Relaxed surfaces of LaSe5KSn3 (R3m)

Miller indices refer to the conventional cell with roughly a = 4.3 Å, c = 55.4 Å. A slab's termination, or an adsorbate's site, needn't be the most stable one. Unless it was free, the lattice is the bulk crystal's, which may come from another functional.

A (1 0 -1 10) slab (4 K, 4 La, 20 Se and 12 Sn atoms), relaxed in r2SCAN with the first 20 atoms held:
40
Lattice="4.3177 0 0 0 22.407 0 0 0 25.3536" pbc="T T F"
Se 2.159 7.113 10.927
Se 2.159 11.465 11.014
K 0 4.6 11.11
Se 2.159 15.819 11.099
Se 2.159 20.281 11.112
Sn 0 9.017 11.153
Sn 0 13.36 11.245
La 0 22.381 11.206
Se 2.159 2.059 11.31
Sn 0 17.732 11.319
Se 0 9.193 14.035
Se 0 13.545 14.122
K 2.159 6.68 14.217
Se 0 17.899 14.206
Se 0 22.361 14.22
La 2.159 2.054 14.314
Sn 2.159 11.097 14.26
Se 0 4.139 14.418
Sn 2.159 15.44 14.353
Sn 2.159 19.812 14.426
K 2.159 2.483 7.876
Se 0 4.934 7.997
Sn 2.159 6.727 8.115
Se 0 9.357 8.213
Sn 2.159 11.08 8.2
La 2.159 20.125 8.237
Se 0 22.233 8.215
Sn 2.159 15.472 8.311
Se 0 18.159 8.412
Se 0 13.727 8.452
Sn 0 13.172 16.992
Se 2.159 11.372 17.102
Se 2.159 15.768 17.122
Sn 0 17.548 17.052
Se 2.159 20.167 17.14
Sn 0 22.032 17.111
Se 2.159 2.155 17.29
La 0 4.318 17.333
K 0 8.813 17.385
Se 2.159 6.249 17.61

A (11-20) slab (5 K, 5 La, 25 Se and 15 Sn atoms), relaxed in r2SCAN:
50
Lattice="7.4785 0 0 2.4928 18.6204 0 0 0 24.2754" pbc="T T F"
Se 2.561 1.499 7.728
K 4.834 3.99 7.673
Sn 7.161 11.024 7.906
La 2.712 18.501 7.881
Se 7.322 6.087 7.987
Sn 2.047 7.511 8.026
Se 4.981 9.633 8.01
Se 2.631 13.237 8.035
Sn 4.792 14.697 7.974
Se 7.867 16.768 7.955
Se 6.256 13.121 9.745
Se 6.418 1.61 9.838
Se 8.605 9.578 9.846
Sn 8.777 14.852 9.842
K 1.273 3.844 9.884
Se 3.554 6.097 9.898
Sn 6.047 7.627 9.916
Sn 3.663 11.215 9.926
Se 3.876 16.787 9.941
La 6.41 18.577 9.852
La 0.148 0.025 12.138
Se 2.653 1.588 12.138
K 4.995 3.954 12.138
Se 7.512 5.994 12.138
Sn 2.258 7.427 12.138
Se 5.145 9.726 12.138
Sn 7.394 11.002 12.138
Se 2.875 13.207 12.138
Sn 5.133 14.44 12.138
Se 7.655 17.081 12.138
Sn 3.663 11.215 14.349
Se 3.876 16.787 14.335
Se 6.418 1.61 14.437
K 1.273 3.844 14.392
Se 3.554 6.097 14.377
Sn 6.047 7.627 14.359
Se 8.605 9.578 14.43
Sn 8.777 14.852 14.434
La 6.41 18.577 14.423
Se 6.256 13.121 14.53
Sn 2.047 7.511 16.249
Se 2.631 13.237 16.241
Se 7.322 6.087 16.288
Se 4.981 9.633 16.266
Sn 4.792 14.697 16.301
Se 7.867 16.768 16.321
Sn 7.161 11.024 16.369
La 2.712 18.501 16.395
Se 2.561 1.499 16.547
K 4.834 3.99 16.602

A (10-17) slab (8 K, 8 La, 40 Se and 24 Sn atoms), relaxed in r2SCAN with the first 30 atoms held:
80
Lattice="8.6354 0 0 -2.1589 20.5631 0 0 0 29.1839" pbc="T T F"
Se 2.159 17.821 12.215
Se 6.477 17.821 12.215
K 0 20.362 12.401
K 4.318 20.362 12.401
Se 0 2.311 12.6
Se 4.318 2.311 12.6
Sn 2.159 4.159 13.111
Sn 6.477 4.159 13.111
Se 0 6.6 13.344
Se 4.318 6.6 13.344
Sn 2.159 8.439 13.859
Sn 6.477 8.439 13.859
Se 0 10.892 14.086
Se 4.318 10.892 14.086
Sn 2.159 12.749 14.592
Sn 6.477 12.749 14.592
Se 0 15.3 14.773
Se 4.318 15.3 14.773
La 2.159 17.362 15.183
La 6.477 17.362 15.183
Se 0 19.407 15.601
Se 4.318 19.407 15.601
K 0 1.386 15.787
K 4.318 1.386 15.787
Se 2.159 3.898 15.986
Se 6.477 3.898 15.986
Sn 0 5.746 16.497
Sn 4.318 5.746 16.497
Se 2.159 8.187 16.73
Se 6.477 8.187 16.73
Se 0.17 11.543 7.789
Se 4.148 11.543 7.79
Sn 2.159 9.715 8.042
La 2.159 13.453 8.882
Se -0.132 15.371 8.885
Se 4.45 15.371 8.885
K 6.477 18.475 8.866
K 2.16 18.559 8.894
La 6.477 13.01 9.059
Se 2.156 0.468 9.347
Se 6.48 0.471 9.348
Sn 0.002 2.234 9.745
Sn 4.315 2.232 9.745
Se 2.159 4.945 10.203
Se 6.477 4.947 10.188
Sn -0.007 6.622 10.482
Sn 4.326 6.623 10.483
Se 2.159 9.487 10.858
Se 6.477 9.316 11.003
Sn -0.089 11.081 11.32
Sn 4.407 11.081 11.32
La -0.001 15.785 11.81
La 4.319 15.785 11.81
Se 2.159 13.671 11.852
Se 6.477 13.698 11.942
Sn -0.029 10.093 17.276
Sn 4.346 10.093 17.275
Se 2.16 12.519 17.817
Se 6.476 12.486 17.793
Sn 0.025 14.427 18.11
Sn 4.291 14.429 18.111
Se 2.161 17.073 18.205
Se 6.478 16.989 18.305
La 0.031 19.182 18.532
La 4.289 19.183 18.532
Se 0.002 0.476 19.054
Se 4.318 0.513 19.079
K 2.151 3.037 19.259
K 6.485 3.032 19.255
Se -0.011 5.591 19.292
Se 4.325 5.589 19.292
Sn 6.476 7.386 19.501
Sn 2.162 7.462 19.519
Se 0.056 9.83 19.973
Se 4.26 9.828 19.972
Sn 2.159 11.556 20.407
Sn 6.478 11.965 20.504
Se -0.173 14.151 20.802
Se 4.49 14.154 20.802
Sn 6.477 15.913 21.018

A (10-14) slab (6 K, 6 La, 30 Se and 18 Sn atoms), relaxed in r2SCAN with the first 24 atoms held:
60
Lattice="8.6354 0 0 0 19.2763 0 0 0 26.4811" pbc="T T F"
K 2.159 1.478 11.437
K 6.477 1.478 11.437
Se 2.159 11.135 11.432
Se 6.477 11.135 11.432
Se 0 3.916 12.075
Se 4.318 3.916 12.075
Sn 0 12.875 12.257
Sn 4.318 12.875 12.257
Sn 2.159 5.646 12.902
Sn 6.477 5.646 12.902
Se 2.159 15.354 12.883
Se 6.477 15.354 12.883
Se 0 8.008 13.56
Se 4.318 8.008 13.56
La 0 17.312 13.649
La 4.318 17.312 13.649
Sn 2.159 9.728 14.39
Sn 6.477 9.728 14.39
Se 2.159 19.252 14.42
Se 6.477 19.252 14.42
K 0 2.445 15.049
K 4.318 2.445 15.049
Se 0 12.102 15.044
Se 4.318 12.102 15.044
K 0.004 0.828 7.667
Se 0.009 10.101 8.13
Se 2.124 2.859 8.63
Se 6.509 2.855 8.626
Sn 1.917 11.831 8.774
Sn 6.708 11.836 8.79
Sn 4.319 4.441 9.251
Sn 8.632 4.484 9.265
Se 8.632 14.049 9.268
Se 4.338 14.261 9.454
La 2.2 16.083 10.114
La 6.451 16.095 10.064
Se 2.188 6.92 10.211
Se 6.437 6.933 10.177
Sn 8.617 8.598 10.636
Se 8.631 18.063 10.581
Sn 4.311 8.506 10.68
Se 4.339 18.034 10.694
Sn 6.44 14.092 15.585
Se 2.297 4.841 15.807
Se 6.429 4.99 15.778
Sn 2.147 13.938 15.949
Sn 4.274 6.602 16.211
Sn 8.429 6.885 16.216
Se 4.42 16.319 16.438
Se 8.563 16.322 16.427
Se 6.669 8.973 16.98
Se 2.054 9.281 17.166
La 2.168 18.303 17.236
La 6.487 18.458 17.261
Sn 8.564 10.932 17.634
Sn 3.966 11.182 17.776
Se 0.079 0.799 18.075
Se 4.263 0.78 18.096
Se 2.21 13.053 18.433
K 2.187 3.175 18.69

A (0001) slab (3 K, 3 La, 15 Se and 9 Sn atoms), relaxed in r2SCAN with the first 15 atoms held:
30
Lattice="7.4785 0 0 3.7393 6.4766 0 0 0 34.2604" pbc="T T F"
Se 0 0 13.502
Se 3.739 2.159 13.502
Se 7.479 4.318 13.502
Sn 2.493 0 14.969
Sn 6.232 2.159 14.969
Sn 2.493 4.318 14.969
Se 4.986 0 17.203
Se 1.246 2.159 17.203
Se 4.986 4.318 17.203
La 0 0 18.896
La 3.739 2.159 18.896
La 7.479 4.318 18.896
Se 2.493 0 20.571
Se 6.232 2.159 20.571
Se 2.493 4.318 20.571
Sn 0.001 0.001 8.527
Se 2.324 0.001 9.993
Se 6.317 2.013 9.993
Se 2.577 4.464 9.993
Sn 5.047 0.001 11.515
Sn 1.217 2.108 11.514
Sn 4.955 4.372 11.515
K 1.325 2.295 22.975
K 4.828 4.318 22.975
K 8.804 6.34 22.975
Se 0.132 0.229 24.961
Se 3.871 1.93 24.961
Se 7.214 4.318 24.961
Sn 2.493 0 26.327
Sn 6.232 2.159 26.327
